Relaxed structures from a DFT study of V on Si's site at the 30° Shockley partial in Si (Fd-3m)

They can include metastable forms and reference structures, such as a clean host or a free molecule. Learned potentials proposed many of the starting structures, and made any amorphous part.

The defect in the dipole's cell (Si575V, charge -1, net moment 2 μB), relaxed in r2SCAN:
576
Lattice="20.5541 -18.8822 0.9265 19.5229 18.8822 -0.7957 0 0 15.3992" pbc="T T T"
Si 11.991 9.031 -0.32
Si 27.573 9.812 -0.264
Si 16.502 5.888 -0.151
Si 25.394 6.661 -0.164
Si 25.367 9.011 -0.18
Si 14.226 9.829 -0.216
Si 14.24 12.204 -0.213
Si 16.556 3.532 -0.081
Si 23.24 3.524 -0.056
Si 23.181 5.877 -0.116
Si 18.729 6.667 -0.12
Si 18.706 9.025 -0.142
Si 20.931 9.805 -0.134
Si 20.937 12.162 -0.113
Si 23.158 12.945 -0.134
Si 16.487 12.967 -0.134
Si 16.534 15.329 -0.077
Si 23.19 15.302 -0.074
Si 21.03 2.739 -0.036
Si 18.781 16.111 -0.037
Si 12.382 -0.413 0.142
Si 18.927 -0.397 0.086
Si 14.555 0.388 0.071
Si 21.136 0.385 0.069
Si 12.423 -2.78 0.266
Si 25.758 -2.75 0.267
Si 28.087 -6.665 0.409
Si 10.289 -6.038 0.435
Si 10.284 -3.729 0.435
Si 30.321 -5.842 0.513
Si 30.323 -3.456 0.453
Si 8.05 -6.736 0.553
Si 5.875 -2.776 0.667
Si 32.586 -2.693 0.8
Si 5.952 -0.395 0.84
Si 3.788 0.407 0.924
Si 39.496 -0.399 1.025
Si 37.285 0.401 1.044
Si 32.777 -0.337 1.191
Si 4.063 2.761 1.155
Si 6.331 3.527 1.24
Si 6.376 5.892 1.317
Si 33.108 3.611 1.426
Si 33.13 5.947 1.479
Si 8.626 6.645 1.519
Si 28.696 6.734 1.635
Si 28.685 9.066 1.648
Si 10.876 9.838 1.581
Si 9.185 -0.626 1.716
Si 10.953 2.693 1.681
Si 30.899 2.887 1.699
Si 13.138 5.879 1.681
Si 15.354 9.037 1.723
Si 13.178 3.516 1.764
Si 26.556 3.54 1.818
Si 19.847 5.881 1.815
Si 26.508 5.894 1.758
Si 15.368 6.673 1.754
Si 22.066 6.661 1.808
Si 22.039 9.014 1.789
Si 17.588 9.814 1.776
Si 24.257 9.794 1.755
Si 24.253 12.144 1.774
Si 17.6 12.174 1.793
Si 19.832 12.954 1.818
Si 17.686 2.745 1.869
Si 24.357 2.743 1.877
Si 19.905 3.525 1.878
Si 19.878 15.312 1.88
Si 22.106 16.104 1.872
Si 15.604 -0.399 2.045
Si 22.27 -0.401 2
Si 28.811 -0.379 1.996
Si 11.247 0.366 2.038
Si 17.811 0.392 2.009
Si 24.47 0.388 1.973
Si 17.953 -16.12 2.081
Si 20.181 -15.326 2.069
Si 20.235 -12.967 2.144
Si 20.18 -3.536 2.119
Si 15.728 -2.753 2.131
Si 22.397 -2.755 2.128
Si 15.819 -12.158 2.199
Si 22.465 -12.182 2.164
Si 15.821 -9.81 2.228
Si 22.485 -9.822 2.197
Si 18.037 -9.027 2.191
Si 24.717 -9.043 2.246
Si 18.016 -6.674 2.181
Si 24.708 -6.681 2.227
Si 13.572 -5.904 2.243
Si 20.233 -5.891 2.173
Si 13.529 -3.551 2.193
Si 26.904 -3.529 2.232
Si 26.939 -5.893 2.307
Si 9.168 -2.886 2.326
Si 29.128 -2.707 2.313
Si 30.875 0.617 2.274
Si 29.201 -9.854 2.404
Si 11.388 -9.063 2.352
Si 11.376 -6.726 2.373
Si 31.448 -6.663 2.465
Si 6.942 -5.961 2.498
Si 6.959 -3.621 2.542
Si 33.695 -5.898 2.643
Si 33.736 -3.532 2.701
Si 7.252 0.362 2.693
Si 36.004 -2.769 2.794
Si 2.707 -0.407 2.833
Si 0.514 0.398 2.866
Si 36.273 -0.411 2.992
Si 34.106 0.393 3.041
Si 7.476 2.703 3.148
Si 34.195 2.767 3.295
Si 32.028 6.718 3.426
Si 9.748 3.43 3.536
Si 9.754 5.822 3.478
Si 11.993 9.026 3.533
Si 29.798 3.718 3.594
Si 29.788 6.027 3.563
Si 11.989 6.646 3.579
Si 14.232 9.811 3.64
Si 27.579 9.819 3.597
Si 14.323 2.737 3.732
Si 27.66 2.765 3.747
Si 16.496 5.889 3.7
Si 23.185 5.881 3.736
Si 18.725 6.667 3.731
Si 25.396 6.672 3.689
Si 18.704 9.026 3.708
Si 25.369 9.022 3.674
Si 20.931 9.807 3.716
Si 14.254 12.178 3.651
Si 20.939 12.166 3.736
Si 23.164 12.948 3.714
Si 16.495 12.953 3.725
Si 21.033 2.742 3.816
Si 16.549 3.53 3.773
Si 23.242 3.527 3.797
Si 16.548 15.313 3.79
Si 23.208 15.307 3.773
Si 18.788 16.105 3.822
Si 18.958 -0.395 3.932
Si 25.529 -0.4 3.942
Si 21.161 0.389 3.919
Si 27.702 0.398 3.901
Si 21.274 -16.118 3.983
Si 16.88 -15.315 4.033
Si 23.516 -15.325 4.014
Si 19.058 -2.749 4.034
Si 12.23 -0.428 4.048
Si 14.445 0.387 3.952
Si 16.916 -12.959 4.105
Si 23.574 -12.965 4.091
Si 19.135 -12.174 4.08
Si 19.145 -9.817 4.112
Si 21.368 -9.034 4.118
Si 21.351 -6.678 4.106
Si 16.903 -5.892 4.107
Si 23.577 -5.899 4.137
Si 16.851 -3.539 4.056
Si 23.528 -3.542 4.075
Si 12.416 -2.774 4.124
Si 25.748 -2.748 4.12
Si 25.817 -12.19 4.159
Si 12.508 -9.834 4.247
Si 25.844 -9.822 4.184
Si 14.713 -9.029 4.164
Si 14.693 -6.68 4.157
Si 28.084 -9.042 4.302
Si 28.093 -6.662 4.256
Si 10.244 -5.913 4.294
Si 10.224 -3.553 4.299
Si 30.343 -3.452 4.295
Si 8.043 -6.72 4.413
Si 30.331 -5.841 4.353
Si 5.913 -2.796 4.509
Si 32.633 -2.738 4.63
Si 6.121 -0.433 4.629
Si 3.909 0.389 4.731
Si 30.939 0.613 4.738
Si 33.002 -0.404 4.947
Si 39.513 -0.409 4.918
Si 37.334 0.398 4.958
Si 4.079 2.752 4.996
Si 6.343 3.516 5.074
Si 6.384 5.885 5.159
Si 33.138 3.612 5.252
Si 33.141 5.949 5.323
Si 30.941 2.861 5.421
Si 8.63 6.643 5.364
Si 10.875 9.84 5.43
Si 10.924 2.679 5.546
Si 13.129 5.869 5.536
Si 28.7 6.724 5.523
Si 28.688 9.06 5.515
Si 13.161 3.501 5.619
Si 26.505 5.895 5.613
Si 15.362 6.665 5.611
Si 15.353 9.03 5.583
Si 22.037 9.016 5.64
Si 17.588 9.808 5.63
Si 24.254 9.793 5.609
Si 24.247 12.143 5.631
Si 17.692 2.748 5.718
Si 24.355 2.742 5.734
Si 19.91 3.528 5.73
Si 26.553 3.542 5.67
Si 19.848 5.883 5.665
Si 22.066 6.662 5.659
Si 17.605 12.168 5.651
Si 19.836 12.952 5.671
Si 19.886 15.31 5.734
Si 22.116 16.105 5.718
Si 29.002 -0.352 5.752
Si 17.832 0.394 5.836
Si 17.96 -16.116 5.938
Si 20.185 -15.318 5.924
Si 15.636 -0.399 5.853
Si 22.257 -0.402 5.875
Si 24.456 0.388 5.864
Si 20.237 -12.961 5.997
Si 15.828 -12.155 6.045
Si 22.466 -12.175 6.017
Si 22.488 -9.815 6.047
Si 18.039 -9.026 6.043
Si 18.015 -6.673 6.035
Si 20.232 -5.891 6.025
Si 13.535 -3.556 6.042
Si 20.179 -3.536 5.972
Si 15.733 -2.754 5.973
Si 22.395 -2.755 5.982
Si 11.09 0.348 5.988
Si 15.824 -9.807 6.078
Si 24.721 -9.035 6.097
Si 24.718 -6.671 6.076
Si 13.576 -5.908 6.086
Si 26.924 -3.512 6.075
Si 11.388 -9.066 6.177
Si 11.379 -6.73 6.173
Si 26.952 -5.88 6.153
Si 29.16 -2.691 6.151
Si 29.202 -9.856 6.252
Si 31.446 -6.659 6.317
Si 9.141 -2.874 6.305
Si 6.933 -5.958 6.36
Si 6.939 -3.621 6.425
Si 33.698 -5.912 6.496
Si 33.745 -3.552 6.559
Si 36.004 -2.771 6.65
Si 2.769 -0.406 6.648
Si 7.084 0.391 6.646
Si 0.575 0.396 6.706
Si 36.229 -0.408 6.866
Si 34.055 0.422 6.896
Si 9.138 -0.621 6.958
Si 7.446 2.721 7.019
Si 34.178 2.778 7.15
Si 9.745 5.828 7.332
Si 32.034 6.717 7.272
Si 9.732 3.44 7.392
Si 29.865 3.551 7.435
Si 29.836 5.908 7.4
Si 11.984 6.65 7.43
Si 11.991 9.03 7.383
Si 27.57 9.819 7.448
Si 25.394 6.66 7.547
Si 25.366 9.011 7.526
Si 14.229 9.819 7.496
Si 14.248 12.19 7.517
Si 14.335 2.736 7.579
Si 27.679 2.762 7.589
Si 16.555 3.534 7.621
Si 16.501 5.891 7.552
Si 23.181 5.879 7.589
Si 18.727 6.669 7.583
Si 18.705 9.026 7.562
Si 20.93 9.806 7.569
Si 20.934 12.164 7.592
Si 23.155 12.947 7.569
Si 16.493 12.957 7.577
Si 16.546 15.317 7.649
Si 23.188 15.304 7.631
Si 27.881 0.421 7.712
Si 21.035 2.74 7.67
Si 23.247 3.526 7.655
Si 18.791 16.108 7.674
Si 21.286 -16.118 7.831
Si 12.379 -0.412 7.842
Si 18.926 -0.396 7.793
Si 25.662 -0.394 7.761
Si 14.552 0.389 7.772
Si 21.134 0.386 7.782
Si 16.873 -15.317 7.887
Si 23.526 -15.326 7.856
Si 23.58 -12.966 7.936
Si 19.135 -12.173 7.931
Si 16.844 -3.536 7.908
Si 23.54 -3.534 7.922
Si 19.053 -2.75 7.886
Si 16.914 -12.959 7.956
Si 25.823 -12.196 8.004
Si 19.148 -9.816 7.963
Si 25.846 -9.826 8.031
Si 14.709 -9.033 8.014
Si 21.371 -9.032 7.969
Si 14.684 -6.683 8.009
Si 21.358 -6.674 7.955
Si 16.895 -5.891 7.959
Si 23.585 -5.893 7.985
Si 12.422 -2.779 7.966
Si 25.767 -2.748 7.965
Si 12.496 -9.82 8.095
Si 28.085 -9.042 8.149
Si 28.093 -6.661 8.106
Si 10.287 -6.035 8.136
Si 10.282 -3.727 8.135
Si 30.328 -5.835 8.206
Si 30.336 -3.442 8.151
Si 8.047 -6.73 8.26
Si 5.872 -2.774 8.37
Si 32.629 -2.757 8.478
Si 5.945 -0.393 8.545
Si 3.78 0.407 8.634
Si 33.014 -0.435 8.789
Si 39.538 -0.406 8.756
Si 37.345 0.396 8.806
Si 4.06 2.762 8.858
Si 6.33 3.527 8.94
Si 6.375 5.892 9.018
Si 33.133 3.592 9.129
Si 33.14 5.934 9.17
Si 8.625 6.647 9.218
Si 28.714 6.703 9.33
Si 28.694 9.045 9.344
Si 10.873 9.844 9.28
Si 9.182 -0.624 9.415
Si 10.951 2.693 9.381
Si 30.947 2.808 9.38
Si 13.137 5.88 9.382
Si 15.353 9.036 9.435
Si 13.175 3.517 9.464
Si 26.594 3.521 9.534
Si 19.847 5.881 9.517
Si 26.522 5.879 9.462
Si 15.367 6.672 9.46
Si 22.066 6.661 9.511
Si 22.039 9.015 9.491
Si 17.586 9.814 9.483
Si 24.256 9.795 9.458
Si 24.253 12.145 9.476
Si 17.599 12.174 9.507
Si 19.83 12.955 9.525
Si 31.079 0.492 9.578
Si 17.687 2.745 9.569
Si 24.383 2.74 9.582
Si 19.906 3.526 9.58
Si 19.877 15.312 9.593
Si 22.105 16.105 9.579
Si 15.601 -0.4 9.745
Si 22.298 -0.4 9.698
Si 28.933 -0.394 9.702
Si 11.244 0.367 9.738
Si 17.808 0.392 9.711
Si 24.513 0.387 9.671
Si 17.96 -16.117 9.789
Si 20.186 -15.323 9.771
Si 20.239 -12.965 9.846
Si 20.186 -3.534 9.818
Si 15.727 -2.754 9.831
Si 22.406 -2.754 9.828
Si 15.825 -12.162 9.898
Si 22.468 -12.181 9.864
Si 15.823 -9.812 9.927
Si 22.487 -9.821 9.896
Si 18.039 -9.027 9.891
Si 24.719 -9.043 9.945
Si 18.018 -6.673 9.88
Si 24.712 -6.68 9.925
Si 13.571 -5.906 9.943
Si 20.236 -5.889 9.872
Si 13.528 -3.553 9.893
Si 26.913 -3.533 9.925
Si 11.389 -9.065 10.049
Si 26.943 -5.895 10.005
Si 9.167 -2.884 10.027
Si 29.141 -2.726 10.026
Si 29.2 -9.853 10.105
Si 11.375 -6.728 10.071
Si 31.443 -6.655 10.17
Si 6.941 -5.958 10.202
Si 6.958 -3.619 10.245
Si 33.685 -5.879 10.359
Si 33.709 -3.509 10.446
Si 7.251 0.364 10.394
Si 35.987 -2.761 10.501
Si 2.706 -0.407 10.553
Si 0.513 0.396 10.602
Si 36.235 -0.404 10.717
Si 34.046 0.373 10.803
Si 7.476 2.705 10.849
Si 34.193 2.752 11.009
Si 32.042 6.709 11.119
Si 9.747 3.432 11.236
Si 9.752 5.824 11.178
Si 29.816 5.976 11.248
Si 11.99 9.032 11.233
Si 11.988 6.65 11.279
Si 14.225 9.825 11.347
Si 27.585 9.806 11.291
Si 14.321 2.736 11.431
Si 29.872 3.657 11.355
Si 16.496 5.886 11.402
Si 23.191 5.877 11.433
Si 18.723 6.666 11.432
Si 25.403 6.664 11.388
Si 18.705 9.025 11.41
Si 25.373 9.016 11.371
Si 20.93 9.807 11.417
Si 14.239 12.197 11.365
Si 20.941 12.165 11.438
Si 23.165 12.948 11.415
Si 16.483 12.966 11.431
Si 21.04 2.74 11.513
Si 27.708 2.739 11.474
Si 16.548 3.527 11.472
Si 23.252 3.523 11.495
Si 16.526 15.328 11.501
Si 23.21 15.307 11.475
Si 18.771 16.108 11.528
Si 18.965 -0.396 11.627
Si 25.59 -0.409 11.634
Si 21.172 0.387 11.612
Si 21.269 -16.118 11.69
Si 16.871 -15.316 11.737
Si 23.512 -15.325 11.717
Si 19.061 -2.75 11.732
Si 12.228 -0.429 11.747
Si 14.442 0.386 11.652
Si 27.788 0.353 11.682
Si 16.916 -12.959 11.807
Si 23.572 -12.966 11.793
Si 19.135 -12.173 11.78
Si 19.147 -9.815 11.812
Si 21.37 -9.033 11.818
Si 21.356 -6.675 11.806
Si 16.904 -5.893 11.806
Si 23.583 -5.897 11.836
Si 16.852 -3.54 11.755
Si 23.54 -3.538 11.774
Si 12.416 -2.775 11.823
Si 25.769 -2.76 11.824
V 30.264 0.996 11.786
Si 25.814 -12.192 11.86
Si 12.509 -9.841 11.942
Si 25.84 -9.825 11.884
Si 14.714 -9.032 11.862
Si 14.693 -6.683 11.855
Si 28.079 -9.045 12.002
Si 28.085 -6.668 11.959
Si 10.245 -5.916 11.993
Si 10.225 -3.555 11.998
Si 30.329 -3.462 12.014
Si 8.046 -6.729 12.109
Si 30.315 -5.842 12.057
Si 5.914 -2.794 12.211
Si 32.548 -2.587 12.309
Si 6.127 -0.432 12.332
Si 3.917 0.389 12.437
Si 32.458 -0.159 12.483
Si 39.463 -0.406 12.642
Si 37.263 0.397 12.694
Si 4.08 2.753 12.697
Si 6.344 3.517 12.774
Si 6.384 5.886 12.859
Si 33.129 3.631 12.96
Si 33.147 5.957 13.024
Si 8.63 6.645 13.064
Si 10.873 9.846 13.13
Si 10.924 2.679 13.245
Si 30.983 2.802 13.239
Si 13.128 5.87 13.234
Si 28.714 6.695 13.211
Si 28.695 9.038 13.202
Si 13.161 3.501 13.318
Si 26.514 5.881 13.308
Si 15.361 6.665 13.309
Si 15.352 9.03 13.279
Si 22.039 9.013 13.337
Si 17.586 9.81 13.329
Si 24.256 9.792 13.304
Si 24.25 12.141 13.328
Si 17.602 12.171 13.347
Si 17.692 2.745 13.414
Si 24.366 2.738 13.429
Si 19.909 3.526 13.424
Si 26.57 3.526 13.381
Si 19.85 5.88 13.362
Si 22.068 6.66 13.355
Si 19.834 12.953 13.369
Si 19.884 15.312 13.43
Si 22.114 16.105 13.417
Si 15.636 -0.401 13.55
Si 17.834 0.392 13.53
Si 17.942 -16.118 13.645
Si 20.172 -15.322 13.627
Si 22.272 -0.403 13.561
Si 29.137 -0.327 13.579
Si 24.477 0.384 13.552
Si 20.23 -12.964 13.699
Si 22.46 -12.178 13.717
Si 15.829 -12.146 13.745
Si 22.484 -9.818 13.747
Si 18.041 -9.021 13.742
Si 18.018 -6.67 13.734
Si 20.235 -5.889 13.724
Si 13.535 -3.558 13.741
Si 20.182 -3.535 13.67
Si 15.733 -2.755 13.672
Si 22.4 -2.756 13.679
Si 11.093 0.347 13.688
Si 15.828 -9.801 13.778
Si 24.717 -9.038 13.797
Si 24.715 -6.675 13.777
Si 13.576 -5.911 13.784
Si 26.932 -3.516 13.787
Si 11.39 -9.073 13.873
Si 11.379 -6.735 13.871
Si 26.946 -5.883 13.856
Si 29.155 -2.678 13.871
Si 29.2 -9.854 13.953
Si 31.436 -6.654 14.016
Si 9.143 -2.875 14.004
Si 6.936 -5.962 14.055
Si 6.942 -3.625 14.122
Si 33.666 -5.846 14.188
Si 33.679 -3.459 14.233
Si 35.952 -2.738 14.345
Si 2.765 -0.407 14.346
Si 7.093 0.392 14.345
Si 0.568 0.396 14.4
Si 33.735 0.442 14.535
Si 36.004 -0.364 14.551
Si 9.143 -0.623 14.658
Si 7.449 2.722 14.718
Si 34.14 2.771 14.856
Si 9.747 5.829 15.031
Si 32.029 6.719 14.972
Si 9.734 3.441 15.092
Si 29.851 3.581 15.14
Si 29.825 5.924 15.122
Si 11.985 6.651 15.129
Si 14.335 2.736 15.277
Si 27.677 2.748 15.305
Si 27.828 0.393 15.387
Si 21.282 -16.119 15.529
Si 25.625 -0.398 15.477
Si 16.845 -15.326 15.591
Si 23.524 -15.327 15.555
Si 23.578 -12.967 15.635
Si 19.124 -12.178 15.632
Si 16.844 -3.536 15.607
Si 23.535 -3.539 15.624
Si 19.054 -2.75 15.583
Si 16.901 -12.966 15.656
Si 25.821 -12.197 15.704
Si 19.143 -9.82 15.663
Si 25.843 -9.828 15.731
Si 14.708 -9.031 15.714
Si 21.367 -9.035 15.669
Si 14.684 -6.682 15.709
Si 21.354 -6.677 15.656
Si 16.895 -5.89 15.658
Si 23.58 -5.897 15.686
Si 12.495 -9.819 15.797
Si 28.081 -9.044 15.851
